Relaxed crystal structures

Sr3Ge2O4Se3 (R3m), relaxed in r2SCAN+rVV10:
{"group": "R3m", "cell": {"a": 10.136, "c": 8.516}, "sites": [["Sr", "9b", 0.1442, -0.1442, 0.87], ["Ge", "3a", 0, 0, 0.0884], ["Ge", "3a", 0, 0, 0.5039], ["O", "3a", 0, 0, 0.2934], ["O", "9b", -0.0915, 0.0915, 0.0092], ["Se", "9b", -0.1277, 0.1277, 0.5864]]}

SrGeO2Se (Cm), relaxed in r2SCAN+rVV10:
{"group": "Cm", "cell": {"a": 7.683, "b": 13.367, "c": 6.765, "beta": 111.27}, "sites": [["Sr", "2a", 0.2019, 0, 0.626], ["Sr", "4b", 0.6832, 0.174, 0.6421], ["Ge", "2a", 0.7342, 0, 0.0351], ["Ge", "4b", 0.0993, 0.1222, 0.0206], ["O", "2a", 0.175, 0, -0.0239], ["O", "4b", 0.8607, 0.1063, -0.0052], ["O", "2a", 0.5424, 0, 0.7994], ["O", "4b", 0.0722, 0.1817, 0.7838], ["Se", "2a", 0.7512, 0, 0.3768], ["Se", "4b", 0.2739, 0.1773, 0.3487]]}

SrSiO2Se (Cm), relaxed in r2SCAN+rVV10:
{"group": "Cm", "cell": {"a": 7.606, "b": 13.218, "c": 6.55, "beta": 111.67}, "sites": [["Sr", "2a", 0.2019, 0, 0.626], ["Sr", "4b", 0.6733, 0.1758, 0.6374], ["Si", "2a", 0.7413, 0, 0.0286], ["Si", "4b", 0.0853, 0.1158, 0.0121], ["O", "2a", 0.1592, 0, -0.0148], ["O", "4b", 0.8657, 0.099, -0.0002], ["O", "2a", 0.5502, 0, 0.8151], ["O", "4b", 0.0698, 0.1769, 0.7957], ["Se", "2a", 0.7471, 0, 0.3684], ["Se", "4b", 0.2628, 0.1765, 0.3361]]}

SrFeOSe (P63mc), relaxed in r2SCAN+rVV10:
{"group": "P6_3mc", "cell": {"a": 4.043, "c": 11.403}, "sites": [["Sr", "2b", "1/3", "2/3", 0.2786], ["Fe", "2a", 0, 0, 0.5032], ["Se", "2b", "1/3", "2/3", 0.5814], ["O", "2a", 0, 0, 0.3425]]}

Sr2GeO3Se (Cmc21), relaxed in r2SCAN+rVV10:
{"group": "Cmc2_1", "cell": {"a": 5.983, "b": 10.65, "c": 8.337}, "sites": [["Sr", "4a", 0, 0.9583, 0.4019], ["Sr", "4a", 0, 0.3341, 0.675], ["Ge", "4a", 0, 0.374, 0.1106], ["Se", "4a", 0, 0.2428, 0.3298], ["O", "4a", 0, 0.2721, 0.9488], ["O", "8b", 0.2347, 0.476, 1.1231]]}

SrZnOSe (R3m), relaxed in r2SCAN+rVV10:
{"group": "R3m", "cell": {"a": 3.983, "c": 17.952}, "sites": [["Sr", "3a", 0, 0, 0.188], ["Zn", "3a", 0, 0, -0.0016], ["Se", "3a", 0, 0, 0.3862], ["O", "3a", 0, 0, 0.8936]]}

SrCoOSe (R3m), relaxed in r2SCAN+rVV10:
{"group": "R3m", "cell": {"a": 3.97, "c": 17.641}, "sites": [["Sr", "3a", 0, 0, 0.1861], ["Co", "3a", 0, 0, -0.0028], ["Se", "3a", 0, 0, 0.3812], ["O", "3a", 0, 0, 0.8926]]}
